Relaxed structures: amorphous Si65Na30Zn5 oxide

A learned potential made each cell by melting and quenching, and DFT then relaxed it at 0 K.

A cell of the glass, with its volume free (Na12O60Si26Zn2), relaxed in r2SCAN+rVV10:
100
Lattice="11.2101 0 0 0 11.2101 0 0 0 11.2101" pbc="T T T"
O 4.482 9.206 0.077
Si 8.408 10.301 0.138
O 1.352 2.634 0.325
O 3.418 6.903 0.41
Si 9.552 5.314 0.461
Na 4.04 0.439 0.725
O 5.402 3.12 0.669
O 10.254 6.802 0.678
O 6.956 9.902 0.719
Si 2.426 5.715 0.82
Si 11.054 2.822 0.94
O 10.717 4.387 1.162
O 8.195 5.136 1.278
Zn 6.523 6.069 1.344
Si 5.621 9.186 1.317
O 9.474 10.492 1.344
O 3.212 4.541 1.556
Si 4.574 3.734 1.925
O 1.406 6.371 1.872
O 0.199 8.729 1.913
Si 0.001 7.126 1.951
O 5.895 7.76 1.96
O 10.844 2.068 2.321
O 4.897 10.193 2.389
Na 7.667 3.415 2.463
Si 10.368 9.835 2.508
O 3.982 2.347 2.601
O 5.589 4.748 2.642
O 0.089 10.895 3.256
O 10.529 6.686 3.36
O 9.329 9.028 3.496
Si 0.078 1.266 3.68
O 1.62 1.804 3.895
Na 5.224 6.784 3.872
Si 3.228 1.86 3.973
Si 4.918 10.495 4.026
Si 9.47 7.587 4.219
O 3.703 0.352 4.278
O 8.081 6.74 4.32
O 8.265 3.958 4.533
O 6.323 11.028 4.495
O 4.348 9.08 4.749
O 10.276 1.564 4.836
Na 10.507 3.791 4.894
O 3.756 2.963 5.034
Na 7.016 1.94 5.123
Si 7.922 5.332 5.217
O 6.326 5.379 5.574
O 10.044 7.824 5.705
Na 7.044 9.847 6.166
O 4.452 7.037 6.27
Si 4.192 8.69 6.357
O 0.836 3.671 6.476
O 8.928 5.604 6.516
Si 4.266 2.929 6.593
Na 9.646 0.705 6.734
O 5.577 2.1 6.837
Si 5.329 5.756 6.782
Na 1.935 5.664 6.872
O 4.271 4.549 7.017
Si 9.886 6.878 7.038
O 2.647 8.698 7.015
O 5.099 9.617 7.221
O 0.643 1.099 7.427
O 2.997 2.243 7.384
Si 1.401 2.584 7.447
O 0.009 6.366 7.698
O 8.379 10.348 7.845
O 6.298 6.138 8.009
Na 4.365 0.358 8.097
O 9.064 7.742 8.139
Na 10.272 4.171 8.224
O 0.401 9.609 8.171
Si 2.006 9.252 8.381
O 9.181 2.091 8.546
Na 6.968 1.339 8.593
Si 0.689 11.201 8.603
Si 8.339 9.063 8.761
O 2.303 10.837 8.852
O 1.148 3.144 8.993
O 6.839 8.523 9.11
Si 6.098 7.119 9.3
O 4.503 7.423 9.287
O 6.226 3.431 9.419
Na 10.795 7.439 9.734
O 10.92 0.399 9.796
O 2.251 8.409 9.761
Si 9.567 1.372 9.894
Zn 7.507 4.633 9.902
O 5.049 1.146 10.079
O 3.565 3.339 10.085
O 9.326 5.117 10.084
Si 5.093 2.711 10.3
Si 1.998 3.523 10.312
O 9.004 9.218 10.277
O 8.322 0.491 10.529
Si 3.667 8.03 10.514
O 6.531 6.267 10.58
O 1.724 5.106 10.688
O 9.919 2.374 11.112

A cell of the glass, with its volume free (Na12O60Si26Zn2), relaxed in r2SCAN+rVV10:
100
Lattice="11.1782 0 0 0 11.1782 0 0 0 11.1782" pbc="T T T"
O 0.646 4.367 0.058
O 4.524 4.85 0.186
Na 8.1 9.867 0.413
Si 3.096 1.128 0.458
O 11.17 6.912 0.55
O 1.706 2.024 0.689
O 4.257 2.24 0.745
O 9.172 3.352 1.007
O 7.801 5.558 1.109
Zn 9.15 1.495 1.256
Si 4.597 3.703 1.323
Si 7.456 7.148 1.283
O 3.451 10.983 1.356
O 7.415 0.611 1.525
O 8.952 7.826 1.707
O 6.113 3.502 1.863
Si 10.34 6.98 1.921
Si 8.785 4.542 1.968
O 10.033 5.476 2.429
O 6.435 7.552 2.391
O 3.669 4.143 2.585
O 10.271 1.07 2.766
Na 0.573 2.996 2.865
Si 4.016 10.713 2.887
Si 6.968 0.406 3.033
O 0.047 7.691 3.052
O 5.666 10.63 3.06
Si 6.644 3.376 3.398
O 8.116 4.046 3.383
Na 2.35 7.385 3.354
O 3.68 1.052 3.45
O 3.411 9.448 3.611
O 6.704 1.812 3.845
Si 9.838 0.118 3.946
O 8.212 10.868 3.918
Na 5.026 7.713 4.105
Na 7.796 8.349 4.056
O 10.719 9.953 4.135
Si 4.019 4.465 4.179
O 5.681 4.279 4.329
Si 11.1 8.408 4.524
O 3.621 5.923 4.615
O 0.896 4.226 4.687
O 1.566 1.373 4.873
Si 3.197 1.606 4.866
O 3.525 3.154 5.025
O 9.75 7.876 5.328
O 1.251 8.135 5.3
O 10.075 0.931 5.374
Na 2.416 9.901 5.681
O 6.505 7.42 5.847
O 3.867 0.629 5.971
Si 0.374 1.311 5.968
Si 0.753 4.156 6.233
Na 7.62 0.562 6.304
Na 6.725 5.067 6.298
Na 2.415 6.602 6.429
O 5.819 9.956 6.354
O 0.193 2.675 6.798
O 0.878 0.064 6.898
O 10.911 5.25 6.872
Si 9.466 8.231 6.904
Si 6.601 8.593 6.899
O 8.156 9.191 6.945
O 6.941 2.747 6.952
O 2.158 4.376 7.107
Si 4.692 10.926 7.069
O 10.704 9.102 7.482
Na 9.093 2.724 7.83
O 4.391 3.075 7.836
O 3.65 9.943 7.79
O 9.286 6.962 7.85
O 5.555 0.74 8.01
Si 11.1 10.548 7.996
Si 5.898 2.401 8.125
O 9.848 0.437 8.325
Si 3.15 3.956 8.314
Si 10.197 5.655 8.284
O 6.251 8.158 8.433
O 9.295 4.569 8.942
O 3.743 5.386 8.87
O 0.287 6.153 9.236
O 2.278 3.3 9.522
O 0.483 10.633 9.525
O 6.415 2.666 9.597
Zn 3.961 10.31 9.628
Si 10.515 0.616 9.882
O 11.104 2.12 9.954
Si 5.952 8.275 10.027
O 3.125 0.682 10.123
Na 7.77 4.136 10.428
Si 3.844 5.95 10.387
O 4.702 7.301 10.37
O 5.625 9.793 10.429
Si 1.145 2.947 10.616
Si 0.8 5.921 10.744
Na 6.056 0.956 10.9
O 2.361 6.33 10.912
O 7.221 7.758 10.938
O 9.523 0.242 11.027

A cell of the glass, with its volume free (Na12O60Si26Zn2), relaxed in r2SCAN+rVV10:
100
Lattice="11.0919 0 0 0 11.0919 0 0 0 11.0919" pbc="T T T"
O 6.88 3.323 0.509
O 4.628 7.433 0.684
O 10.596 0.569 0.918
Si 8.076 2.361 1.004
Si 2.15 3.611 0.955
Si 10.379 7.852 1.006
Si 3.608 8.671 1.099
O 3.46 2.646 1.19
Na 7.724 6.037 1.23
O 0.309 6.595 1.209
Na 6.505 10.149 1.214
O 0.156 9.191 1.292
O 2.004 0.049 1.363
O 2.465 5.148 1.517
O 9.222 3.285 1.669
O 0.814 3.195 1.811
O 9 7.802 1.765
Si 0.545 10.682 1.757
O 4.351 9.837 1.905
O 7.484 1.249 2.028
O 2.518 7.842 1.983
Si 1.672 6.462 2.08
Zn 3.542 0.724 2.193
Na 5.13 3.561 2.405
Si 10.527 3.306 2.634
O 6.098 5.582 2.585
O 10.377 4.706 3.437
O 0.425 10.821 3.378
Si 7.549 0.604 3.577
O 4.356 1.692 3.595
Na 8.363 8.859 3.609
O 6.617 10.428 3.601
O 10.484 2.153 3.731
O 1.266 6.359 3.664
O 9.052 0.005 3.81
Si 6.424 5.652 4.098
Na 4.736 9.469 4.239
Si 10.479 0.634 4.289
O 7.961 6.131 4.422
Si 0.195 5.485 4.511
O 7.431 1.897 4.562
O 6.161 4.202 4.811
O 5.524 6.739 4.974
Si 4.017 1.504 5.161
O 3.374 5.201 5.242
Na 1.655 10.35 5.309
O 0.938 4.43 5.484
O 10.342 6.417 5.47
O 3.738 0 5.583
O 2.811 2.567 5.606
Si 6.622 2.864 5.576
Si 8.741 6.617 5.735
O 10.881 0.536 5.8
Si 4.25 6.415 5.891
O 8.49 8.233 5.859
Si 2.437 4.075 5.969
O 5.314 2.053 6.076
O 3.473 7.847 6.05
O 7.578 3.258 6.817
O 8.066 10.827 6.803
O 1.089 8.834 6.901
Na 5.628 0.022 7.138
Na 9.343 1.63 7.089
O 8.28 5.863 7.091
Si 8.103 9.292 7.058
Si 2.507 8.319 7.325
O 4.547 5.824 7.383
O 2.471 4.303 7.628
O 6.615 8.824 7.623
Na 10.93 10.452 7.649
O 9.927 3.894 7.797
Si 8.428 4.332 7.752
Na 10.972 7.007 7.888
O 2.249 6.89 8.145
O 9.208 8.837 8.242
O 3.361 9.422 8.176
Si 3.229 5.589 8.327
Na 0.58 3.114 8.716
O 7.696 4.347 9.208
Si 6.135 8.635 9.152
O 10.71 0.84 9.314
O 5.105 7.436 9.258
O 5.285 3.185 9.452
O 3.388 0.602 9.638
Si 3.726 10.146 9.594
O 5.401 9.993 9.692
O 3.571 5.544 9.909
Si 8.943 8.784 9.854
O 7.412 8.285 10.103
Zn 3.759 2.441 10.222
Si 6.433 4.004 10.16
O 10.078 7.806 10.44
O 1.897 3.339 10.471
Si 4.789 6.46 10.513
O 8.971 10.242 10.519
Si 9.788 0.567 10.573
Na 1.45 1.053 10.579
O 8.611 1.668 10.743
O 3.046 9.205 10.74
O 6.023 5.476 10.767

A cell of the glass, with its volume free (Na12O60Si26Zn2), relaxed in r2SCAN+rVV10:
100
Lattice="11.548 0 0 0 11.548 0 0 0 11.548" pbc="T T T"
Na 8.943 7.049 0.009
O 10.031 3.302 0.125
O 9.866 10.566 0.122
O 7.16 5.681 0.173
O 5.436 0.022 0.305
O 7.294 9.792 0.266
Na 0.928 3.044 0.417
O 6.714 3.039 0.371
O 4.709 9.037 0.583
Na 0.515 10.752 0.68
Si 5.862 10.106 0.947
Na 9.549 1.292 0.951
Si 3.065 9.312 0.981
Zn 3.578 0.919 1.074
O 3.462 2.755 1.148
Si 6.754 4.51 1.125
Si 8.723 10.047 1.061
Na 0.682 6.76 1.497
O 0.107 1.236 1.688
O 3.02 10.813 1.661
O 5.254 4.655 1.812
O 8.894 8.649 1.836
O 2.599 8.158 1.972
O 0.886 4.483 2.147
O 10.08 6.422 2.096
Na 10.19 4.261 2.189
O 8.442 11.162 2.261
Si 4.248 3.47 2.356
O 7.73 4.264 2.444
Na 4.055 6.548 2.501
O 6.031 10.242 2.566
Si 9.154 7.417 2.865
Si 0.616 1.191 3.175
O 5.026 2.334 3.206
O 3.265 4.373 3.323
O 7.654 6.779 3.271
Si 1.674 3.916 3.385
Si 7.295 10.892 3.405
O 1.795 2.266 3.462
Si 7.665 5.23 3.744
O 0.981 11.153 3.672
Na 3.127 10.444 3.872
O 6.915 0.764 4.022
O 9.71 8.035 4.273
O 11.132 1.316 4.511
Si 5.465 1.396 4.471
O 9.041 4.972 4.577
O 7.782 9.846 4.55
O 6.426 4.851 4.739
O 1.019 4.377 4.799
O 4.458 0.283 4.938
Si 0 11.343 4.998
O 10.24 10.453 5.098
Si 9.172 9.259 5.177
O 5.865 2.395 5.712
Si 6.42 3.856 6.045
Si 9.085 4.919 6.208
Si 0.67 4.516 6.345
O 0.937 11.051 6.278
O 7.96 3.789 6.605
O 10.62 4.696 6.583
O 9.037 8.814 6.718
O 1.59 5.725 6.913
O 8.504 6.253 6.925
Na 4.62 11.488 7.11
O 0.993 3.171 7.214
O 5.403 4.475 7.155
Si 9.083 7.549 7.762
Si 0.889 11.266 7.89
O 11.409 0.966 8.135
O 10.645 7.151 8.13
O 2.416 0.305 8.236
O 3.854 2.527 8.219
Si 4.52 4.008 8.431
Si 2.106 6.051 8.433
Si 0.296 2.477 8.496
O 2.489 7.564 8.739
O 3.383 5.08 8.758
O 0.415 10.046 8.76
Si 2.877 1.589 9.125
O 10.581 3.218 9.073
O 8.319 7.856 9.108
O 5.187 10.73 9.194
O 0.845 5.555 9.379
Na 7.219 5.904 9.484
O 1.521 2.348 9.629
Si 11.037 6.464 9.571
Na 9.803 9.7 9.596
O 8.118 3.527 9.732
O 5.559 3.965 9.682
Na 4.158 8.821 9.7
O 6.389 1.47 9.846
Zn 1.219 8.638 9.792
O 9.825 5.469 10.057
Si 5.268 0.346 10.227
Si 6.71 2.983 10.306
Si 9.651 3.841 10.251
O 3.769 1.113 10.394
O 11.292 7.614 10.661
O 2.295 9.463 11.125

A cell of the glass, with its volume free (Na12O60Si26Zn2), relaxed in r2SCAN+rVV10:
100
Lattice="11.058 0 0 0 11.058 0 0 0 11.058" pbc="T T T"
O 2.028 0.101 0.141
Na 2.689 2.467 0.098
O 4.804 3.642 0.24
O 7.51 3.423 0.332
O 3.657 9.046 0.422
O 8.303 0.937 0.766
Si 4.359 5.07 0.945
O 1 5.984 1.077
O 8.1 7.572 1.097
O 4.907 0.489 1.179
Zn 10.98 2.769 1.359
Si 8.024 2.416 1.49
Na 10.764 7.632 1.521
Si 1.47 10.907 1.658
O 3.103 4.588 1.891
O 5.601 5.443 1.928
O 0.703 9.541 1.925
O 0.651 1.155 2.121
Na 9.792 10.755 2.106
O 9.32 2.866 2.271
Si 1.696 5.305 2.291
Na 2.811 8.373 2.353
O 6.776 2.316 2.52
Si 4.337 0.212 2.677
Si 8.106 7.603 2.701
O 2.793 10.819 2.695
O 0.858 4.081 3.096
O 9.259 6.501 3.156
O 6.696 7.228 3.325
O 8.683 9.007 3.283
O 4.432 1.643 3.438
Si 5.925 5.669 3.508
O 1.934 6.474 3.467
O 5.129 10.135 3.562
Si 5.739 2.556 3.725
O 5.242 4.05 4.108
O 7.357 5.01 4.128
O 9.499 0.174 4.288
O 4.657 6.386 4.291
Na 0.776 0.405 4.454
Si 8.8 5.614 4.454
Na 8.836 2.254 4.602
Si 0.363 3.99 4.658
O 9.865 4.446 4.749
Si 8.749 9.916 4.681
O 6.55 1.935 5.009
Si 1.612 6.527 5.058
Si 5.609 9.909 5.118
O 7.212 9.96 5.205
O 0.349 2.528 5.329
O 0.275 7.402 5.286
O 1.304 4.997 5.525
O 8.8 6.642 5.739
Si 4.417 7.043 5.739
O 5.097 8.522 5.779
O 2.797 7.234 5.873
O 9.541 9.145 5.926
O 5.024 0.053 6.052
Zn 5.538 4.28 6.208
Si 10.016 7.631 6.187
Si 5.829 1.434 6.407
O 7.374 4.382 6.807
O 9.605 1.425 6.907
Si 0.128 1.928 6.897
O 4.85 2.587 6.917
O 4.996 6.071 6.88
O 1.132 0.724 7.035
O 7.045 1.036 7.394
Na 7.034 7.082 7.533
O 10.339 7.382 7.752
O 0.185 3.146 7.949
Si 8.458 1.421 8.047
Na 3.074 1.586 7.985
Na 0.398 9.961 8.153
Si 7.778 4.263 8.328
O 8.822 5.441 8.727
O 8.438 2.855 8.772
Na 4.105 5.071 8.828
Si 10.161 6.3 8.995
O 2.492 3.598 9.144
O 8.775 0.337 9.21
O 0.439 5.418 9.153
Si 0.919 3.801 9.288
O 6.39 4.326 9.258
O 2.016 9.169 9.345
O 7.403 7.882 9.576
O 4.069 10.993 9.722
O 5.901 1.756 10.072
O 9.933 7.246 10.306
Na 2.052 7.08 10.396
Si 2.892 9.942 10.403
Si 6.167 3.296 10.505
Si 8.528 8.049 10.646
O 6.595 10.42 10.559
Si 8.151 10.901 10.619
Si 5.312 0.353 10.664
O 0.402 3.15 10.666
O 4.065 6.133 10.883
Na 5.47 7.901 10.86
O 9.036 9.6 11

A cell of the glass, with its volume free (Na12O60Si26Zn2), relaxed in r2SCAN+rVV10:
100
Lattice="11.529 0 0 0 11.529 0 0 0 11.529" pbc="T T T"
O 8.294 6.281 -0.001
Na 2.298 2.788 0.145
Na 8.108 3.066 0.13
Si 7.79 9.864 0.051
O 6.495 8.935 0.152
O 3.839 4.415 0.415
Si 4.89 8.981 0.458
Si 9.737 6.077 0.611
O 4.584 10.6 0.643
O 0.098 2.54 0.912
O 9.862 4.512 0.996
O 3.846 1.48 1.332
Zn 5.093 2.86 1.368
O 0.769 7.874 1.36
O 8.096 10.338 1.618
O 4.485 8.152 1.72
O 10.595 9.629 1.715
O 6.667 3.538 1.809
Si 11.219 3.981 1.766
Na 2.786 5.901 1.771
O 9.886 0.675 1.937
O 0.814 5.025 1.896
O 9.829 7.044 1.904
Si 4.26 0.047 1.958
Si 11.116 1.674 2.229
Si 10.951 8.139 2.278
Si 9.529 10.676 2.326
O 2.888 10.842 2.565
O 0.823 0.927 2.875
Na 5.657 5.309 2.933
O 10.661 3.027 3.031
O 5.408 0.005 3.075
Na 2.71 8.474 3.103
Na 6.237 9.283 3.069
Si 1.783 11.401 3.6
O 3.68 6.393 3.718
Na 7.269 2.85 3.899
O 11.019 8.154 3.889
O 9.696 10.455 3.933
O 0.909 10.13 4.041
Si 11.004 9.627 4.669
O 2.46 0.534 4.868
O 5.696 4.078 4.894
Zn 5.841 0.237 4.998
Si 4.126 6.845 5.139
O 5.664 7.509 5.156
O 6.638 9.957 5.212
O 7.384 1.313 5.722
O 3.147 8.078 5.698
Si 6.246 8.712 6.118
Na 8.673 10.661 6.131
O 10.828 9.792 6.205
Si 5.192 4.466 6.321
O 4.101 5.719 6.333
Si 3.038 0.35 6.372
O 4.591 0.577 6.381
O 7.628 8.276 6.884
O 2.695 10.343 6.978
Si 3.446 8.91 7.064
O 2.041 1.3 7.243
Si 7.612 1.755 7.24
O 4.33 3.382 7.244
O 5.064 9.016 7.227
O 8.444 3.195 7.333
O 6.407 4.923 7.336
O 8.812 5.921 7.49
Si 7.891 4.613 7.881
Na 2.498 4.743 7.867
Na 0.471 10.771 7.932
O 8.417 0.541 8.012
Si 8.373 7.406 8.019
O 6.345 1.964 8.236
O 2.848 8.109 8.363
Si 4.901 2.574 8.54
O 9.656 8.207 8.611
Si 2.183 1.653 8.857
O 3.85 1.463 9.081
O 7.309 7.198 9.24
O 1.747 3.134 9.255
O 10.032 10.729 9.408
O 7.825 4.642 9.534
Si 8.825 0.347 9.603
O 3.815 5.949 9.586
O 1.467 0.506 9.701
O 5.076 3.635 9.756
Si 3.261 7.463 9.792
Si 10.06 9.175 9.849
Na 11.324 2.212 10.172
O 9.24 1.674 10.308
Si 7.3 5.988 10.318
Na 3.443 11.053 10.259
O 0.041 8.86 10.372
O 7.666 11.068 10.5
Si 4.586 4.898 10.628
O 4.161 8.579 10.552
O 1.969 7.16 10.718
O 5.883 5.797 11.019
O 10.925 6.473 11.098
O 9.033 8.948 11.079
Si 0.548 7.602 11.272
